Relaxed structures from a DFT study of these cases:
- I in place of one W atom 3.1 Å below the Si-terminated tetragonal WSi2(112) surface
- I in place of one W atom 5.1 Å below the Si-terminated tetragonal WSi2(112) surface

They can include metastable forms, forms that only their symmetry keeps from distorting, and reference structures, such as a clean host or a free molecule. Many lattices were held, and may come from another functional. Learned potentials proposed many of the starting structures, and made any amorphous part.

A slab (1 I, 48 Si and 19 W atoms), relaxed in rev-vdW-DF2 with the first 20 atoms held:
68
Lattice="9.1245 0 0 -4.5622 9.0855 0 0 0 24" pbc="T T F"
Si 2.281 3.577 5.5
Si 6.843 3.577 5.5
Si -2.281 8.12 5.5
Si 2.281 8.12 5.5
Si 0 2.423 6.17
Si 4.562 2.423 6.17
Si 0 6.966 6.17
Si 4.562 6.966 6.17
W 2.281 1.302 6.821
W 6.843 1.302 6.821
W -2.281 5.844 6.821
W 2.281 5.844 6.821
Si 0 0.18 7.473
Si 4.562 0.18 7.473
Si 0 4.723 7.473
Si 4.562 4.723 7.473
Si 2.281 3.569 8.143
Si 6.843 3.569 8.143
Si -2.281 8.111 8.143
Si 2.281 8.111 8.143
W -0.004 2.436 8.816
W 4.566 2.437 8.816
W -0.003 6.982 8.81
W 4.564 6.983 8.808
Si 2.28 1.302 9.42
Si 6.842 1.296 9.42
Si -2.282 5.846 9.418
Si 2.28 5.847 9.441
Si 0.002 0.153 10.115
Si 4.56 0.153 10.111
Si 0.007 4.701 10.107
Si 4.559 4.7 10.108
W 2.286 3.56 10.76
W 6.845 3.566 10.779
W -2.282 8.117 10.778
W 2.28 8.108 10.771
Si 0.006 2.431 11.442
Si -0.001 6.976 11.447
Si 4.552 6.975 11.436
Si 4.556 2.433 11.455
Si 2.284 1.313 12.115
Si 6.849 1.288 12.104
Si -2.282 5.853 12.102
Si 2.277 5.838 12.173
W 4.586 0.152 12.749
W -0.015 4.697 12.71
W 4.577 4.71 12.718
W -0.018 0.142 12.759
Si 2.248 8.088 13.348
Si 2.291 3.636 13.351
Si 6.836 3.554 13.351
Si -2.297 8.099 13.37
Si 0.031 2.495 14.128
Si 4.595 2.439 14.193
Si 0.027 6.93 14.222
Si 4.562 6.926 14.17
W 2.308 1.291 14.65
W 6.867 1.278 14.666
W -2.294 5.783 14.665
Si 4.558 4.702 15.338
Si 4.65 0.196 15.395
Si 0.106 0.401 15.404
Si 0.208 4.837 15.366
Si 2.924 7.93 15.711
Si 7.071 3.495 15.814
Si 2.388 3.573 15.814
Si -1.972 8.022 15.825
I 2.438 7.133 18.037

A slab (1 I, 48 Si and 19 W atoms), relaxed in rev-vdW-DF2 with the first 20 atoms held:
68
Lattice="9.1245 0 0 -4.5622 9.0855 0 0 0 24" pbc="T T F"
Si 2.281 3.577 5.5
Si 6.843 3.577 5.5
Si -2.281 8.12 5.5
Si 2.281 8.12 5.5
Si 0 2.423 6.17
Si 4.562 2.423 6.17
Si 0 6.966 6.17
Si 4.562 6.966 6.17
W 2.281 1.302 6.821
W 6.843 1.302 6.821
W -2.281 5.844 6.821
W 2.281 5.844 6.821
Si 0 0.18 7.473
Si 4.562 0.18 7.473
Si 0 4.723 7.473
Si 4.562 4.723 7.473
Si 2.281 3.569 8.143
Si 6.843 3.569 8.143
Si -2.281 8.111 8.143
Si 2.281 8.111 8.143
W 0.001 2.428 8.795
W 0 6.98 8.824
W 4.562 6.981 8.814
W 4.562 2.444 8.855
Si 2.278 1.296 9.424
Si 6.846 1.296 9.423
Si -2.28 5.84 9.408
Si 2.279 5.841 9.409
Si 4.563 0.148 10.138
Si 0.001 0.153 10.1
Si 4.563 4.713 10.114
Si 0.001 4.681 10.163
W 2.279 3.567 10.788
W 6.846 3.568 10.786
W -2.286 8.112 10.778
W 2.288 8.114 10.778
Si 0.001 2.406 11.36
Si 0.002 7.019 11.425
Si 4.563 2.409 11.477
Si 4.562 7.016 11.463
Si 2.243 1.288 12.128
Si 6.885 1.289 12.129
Si -2.339 5.843 12.062
Si 2.34 5.844 12.063
W 0.002 0.154 12.737
W 4.562 4.705 12.73
W 4.564 0.133 12.781
Si 2.491 3.474 13.375
Si 6.637 3.476 13.374
Si -2.243 8.088 13.407
Si 2.245 8.087 13.402
I -0.001 4.694 13.502
Si 4.565 6.953 14.152
Si 4.564 2.446 14.29
W 2.271 1.271 14.698
W 6.859 1.27 14.701
W -2.279 5.788 14.67
W 2.281 5.789 14.676
Si 0 7.241 14.658
Si 0.002 2.4 15.047
Si 0.008 0.049 15.323
Si 4.563 4.754 15.389
Si 4.563 0.307 15.519
Si 2.409 3.474 16.046
Si 6.712 3.481 16.039
Si -2.377 8.003 16.02
Si 2.39 8.003 16.003
Si 0.007 4.759 16.206

A slab (1 I, 48 Si and 19 W atoms), relaxed in rev-vdW-DF2 with the first 20 atoms held:
68
Lattice="9.1245 0 0 -4.5622 9.0855 0 0 0 24" pbc="T T F"
Si 2.281 3.577 5.5
Si 6.843 3.577 5.5
Si -2.281 8.12 5.5
Si 2.281 8.12 5.5
Si 0 2.423 6.17
Si 4.562 2.423 6.17
Si 0 6.966 6.17
Si 4.562 6.966 6.17
W 2.281 1.302 6.821
W 6.843 1.302 6.821
W -2.281 5.844 6.821
W 2.281 5.844 6.821
Si 0 0.18 7.473
Si 4.562 0.18 7.473
Si 0 4.723 7.473
Si 4.562 4.723 7.473
Si 2.281 3.569 8.143
Si 6.843 3.569 8.143
Si -2.281 8.111 8.143
Si 2.281 8.111 8.143
W 0 2.426 8.797
W 0 6.974 8.842
W 4.562 6.985 8.819
W 4.562 2.451 8.87
Si 2.276 1.3 9.424
Si 6.848 1.3 9.424
Si -2.283 5.841 9.403
Si 2.281 5.842 9.404
Si 0.001 0.166 10.111
Si 4.562 0.171 10.132
Si 0 4.659 10.1
Si 4.562 4.717 10.121
W 2.27 3.571 10.799
W 6.853 3.573 10.798
W -2.301 8.112 10.783
W 2.301 8.114 10.783
Si -0.001 2.429 11.38
Si 0.001 7.099 11.417
Si 4.561 2.421 11.509
Si 4.561 7.022 11.455
Si 2.279 1.28 12.123
Si 6.845 1.281 12.124
Si -2.391 5.853 12.052
Si 2.39 5.854 12.052
W 4.561 4.733 12.728
W 4.563 0.127 12.781
W 0.001 0.214 12.77
Si 2.541 3.463 13.361
Si 6.583 3.466 13.363
I -0.001 4.911 13.35
Si -2.234 8.091 13.428
Si 2.234 8.091 13.427
Si 4.562 6.97 14.172
Si -0.001 2.239 14.512
Si 4.562 2.549 14.543
W -2.272 5.808 14.644
W 2.271 5.81 14.647
W 2.302 1.258 14.693
W 6.824 1.259 14.694
Si 0 7.209 14.759
Si 0 0.038 15.402
Si 4.564 4.786 15.442
Si 4.562 0.302 15.514
Si 1.852 3.502 15.84
Si 7.273 3.504 15.843
Si -2.359 8.001 16.066
Si 2.356 8.001 16.067
Si -0.002 5.075 16.516

A slab (1 I, 48 Si and 19 W atoms), relaxed in rev-vdW-DF2 with the first 20 atoms held:
68
Lattice="9.1245 0 0 -4.5622 9.0855 0 0 0 24" pbc="T T F"
Si 2.281 3.577 5.5
Si 6.843 3.577 5.5
Si -2.281 8.12 5.5
Si 2.281 8.12 5.5
Si 0 2.423 6.17
Si 4.562 2.423 6.17
Si 0 6.966 6.17
Si 4.562 6.966 6.17
W 2.281 1.302 6.821
W 6.843 1.302 6.821
W -2.281 5.844 6.821
W 2.281 5.844 6.821
Si 0 0.18 7.473
Si 4.562 0.18 7.473
Si 0 4.723 7.473
Si 4.562 4.723 7.473
Si 2.281 3.569 8.143
Si 6.843 3.569 8.143
Si -2.281 8.111 8.143
Si 2.281 8.111 8.143
W 0 2.434 8.811
W 4.564 2.453 8.842
W -0.002 6.978 8.818
W 4.562 6.979 8.82
Si 2.271 1.299 9.417
Si 6.853 1.297 9.412
Si -2.282 5.835 9.409
Si 2.279 5.832 9.405
Si 4.565 0.145 10.101
Si -0.001 0.162 10.12
Si 0.001 4.693 10.167
Si 4.565 4.726 10.163
W 2.265 3.572 10.793
W 6.863 3.572 10.791
W -2.283 8.105 10.762
W 2.287 8.1 10.766
Si 0 2.47 11.447
Si 4.554 2.488 11.433
Si 0.001 6.958 11.405
Si 4.566 6.982 11.445
Si 2.284 1.306 12.095
Si 6.83 1.293 12.056
Si -2.295 5.813 12.114
Si 2.33 5.815 12.105
W 4.561 0.132 12.682
W -0.009 0.184 12.77
W 4.588 4.747 12.829
Si 1.71 3.7 13.306
Si 7.253 3.676 13.327
Si -2.273 8.085 13.345
Si 2.269 8.106 13.395
Si 4.572 2.311 13.878
Si -0.004 6.84 13.902
Si 4.554 7.036 14.077
Si 0.011 2.323 14.322
W 2.336 1.214 14.63
W 6.814 1.274 14.625
W 2.283 5.817 14.638
W -2.282 5.841 14.693
Si 4.596 0.117 15.267
Si 0.114 0.16 15.438
Si 3.096 3.485 15.396
Si 5.988 3.496 15.464
Si 4.535 5.393 15.828
Si -2.114 8.101 15.867
Si 1.95 7.949 15.983
I -0.015 4.854 16.296
Si 7.643 0.564 17.097

A slab (1 I, 48 Si and 19 W atoms), relaxed in rev-vdW-DF2 with the first 20 atoms held:
68
Lattice="9.1245 0 0 -4.5622 9.0855 0 0 0 24" pbc="T T F"
Si 2.281 3.577 5.5
Si 6.843 3.577 5.5
Si -2.281 8.12 5.5
Si 2.281 8.12 5.5
Si 0 2.423 6.17
Si 4.562 2.423 6.17
Si 0 6.966 6.17
Si 4.562 6.966 6.17
W 2.281 1.302 6.821
W 6.843 1.302 6.821
W -2.281 5.844 6.821
W 2.281 5.844 6.821
Si 0 0.18 7.473
Si 4.562 0.18 7.473
Si 0 4.723 7.473
Si 4.562 4.723 7.473
Si 2.281 3.569 8.143
Si 6.843 3.569 8.143
Si -2.281 8.111 8.143
Si 2.281 8.111 8.143
W 0.004 2.436 8.838
W 4.559 2.435 8.839
W -0.005 6.975 8.855
W 4.565 6.975 8.855
Si 2.282 5.807 9.344
Si 2.278 1.315 9.416
Si 6.845 1.342 9.377
Si -2.284 5.826 9.44
Si 0.092 0.166 10.071
Si 4.463 0.168 10.066
Si 0.018 4.686 10.136
Si 4.546 4.689 10.139
W 2.281 3.569 10.796
W 6.84 3.554 10.811
W -2.281 8.111 10.798
I 2.267 8.13 11.328
Si -0.001 2.419 11.485
Si 4.563 2.422 11.486
Si -0.195 6.898 11.487
Si 4.752 6.905 11.491
Si 2.283 1.262 12.117
Si -2.282 5.781 12.17
Si 6.839 1.521 12.334
Si 2.28 5.653 12.324
W -0.053 0.104 12.744
W 4.612 0.104 12.749
W -0.01 4.671 12.776
W 4.573 4.678 12.781
Si -2.29 8.062 13.432
Si 2.277 3.473 13.454
Si 6.841 3.602 13.532
Si 2.304 8.067 13.999
Si 0.002 2.468 14.378
Si 4.558 2.472 14.369
Si -0.011 6.97 14.359
Si 4.57 6.968 14.396
W 2.284 1.214 14.664
W -2.278 5.811 14.72
W 6.838 1.296 14.77
W 2.271 5.731 14.798
Si 4.542 0.185 15.434
Si -0.016 4.693 15.449
Si -0.043 0.186 15.457
Si 4.563 4.697 15.457
Si 2.284 3.413 16.005
Si -2.5 8.024 16.027
Si 6.838 3.511 16.107
Si 1.851 7.955 16.425

A slab (1 I, 48 Si and 19 W atoms), relaxed in rev-vdW-DF2 with the first 20 atoms held:
68
Lattice="9.1245 0 0 -4.5622 9.0855 0 0 0 24" pbc="T T F"
Si 2.281 3.577 5.5
Si 6.843 3.577 5.5
Si -2.281 8.12 5.5
Si 2.281 8.12 5.5
Si 0 2.423 6.17
Si 4.562 2.423 6.17
Si 0 6.966 6.17
Si 4.562 6.966 6.17
W 2.281 1.302 6.821
W 6.843 1.302 6.821
W -2.281 5.844 6.821
W 2.281 5.844 6.821
Si 0 0.18 7.473
Si 4.562 0.18 7.473
Si 0 4.723 7.473
Si 4.562 4.723 7.473
Si 2.281 3.569 8.143
Si 6.843 3.569 8.143
Si -2.281 8.111 8.143
Si 2.281 8.111 8.143
W -0.001 2.437 8.823
W 4.562 2.435 8.822
W -0.004 6.975 8.826
W 4.568 6.975 8.825
Si 2.279 1.301 9.412
Si 6.845 1.295 9.402
Si -2.282 5.828 9.422
Si 2.283 5.852 9.363
Si 0.009 0.149 10.08
Si 4.547 0.146 10.078
Si 0.024 4.689 10.114
Si 4.539 4.688 10.123
W 2.286 3.585 10.775
W 6.835 3.553 10.794
W -2.28 8.114 10.763
Si 4.563 2.416 11.447
Si -0.201 6.914 11.423
Si 4.757 6.924 11.406
Si -0.004 2.428 11.453
I 2.271 8.083 11.725
Si 2.278 1.263 12.075
Si -2.28 5.799 12.136
Si 6.847 1.533 12.336
Si 2.275 5.619 12.349
W 0.004 0.147 12.737
W 4.55 0.156 12.75
W -0.005 4.69 12.744
W 4.568 4.704 12.771
Si 2.289 3.444 13.422
Si -2.292 8.074 13.407
Si 6.841 3.625 13.497
Si 4.488 6.973 14.148
Si -0.013 2.478 14.321
Si 4.555 2.459 14.275
Si 0.022 6.949 14.273
W 2.275 1.227 14.639
W -2.299 5.837 14.666
W 6.861 1.303 14.763
W 2.257 5.616 14.817
Si 2.225 7.97 15.178
Si 0.007 0.179 15.428
Si 4.607 0.251 15.424
Si -0.082 4.697 15.425
Si 4.581 4.741 15.533
Si 2.057 3.37 15.961
Si 6.65 3.468 16.042
Si -1.897 8.033 16
Si 5.122 6.996 16.678
